Relaxed structures from a DFT study of these cases:
- solid Bi(Me)3; molecular crystal, 2 formula units per primitive cell
- gaseous Bi(Me)3; 2 formula units per primitive cell

They can include metastable forms, forms that only their symmetry keeps from distorting, and reference structures, such as a clean host or a free molecule. Many lattices were held, and may come from another functional.

The crystal (BiC3H9), relaxed in rev-vdW-DF2 with the lattice free:
{"group": "P-1", "cell": {"a": 6.07, "b": 6.397, "c": 8.772, "alpha": 70.22, "beta": 83.55, "gamma": 62.47}, "sites": [["Bi", "2i", 0.2054, 0.6622, 0.1438], ["C", "2i", 0.1586, 0.7797, 0.3688], ["C", "2i", 0.1674, 0.3548, 0.8335], ["C", "2i", 0.416, 0.2493, 0.2909], ["H", "2i", 0.0421, 0.982, 0.3374], ["H", "2i", 0.0704, 0.6805, 0.4603], ["H", "2i", 0.1324, 0.5385, 0.8359], ["H", "2i", 0.2458, 0.3299, 0.7181], ["H", "2i", 0.2961, 0.2064, 0.9356], ["H", "2i", 0.3159, 0.2081, 0.4004], ["H", "2i", 0.3432, 0.7298, 0.4153], ["H", "2i", 0.396, 0.7914, 0.6754], ["H", "2i", 0.4276, 0.1378, 0.2159]]}
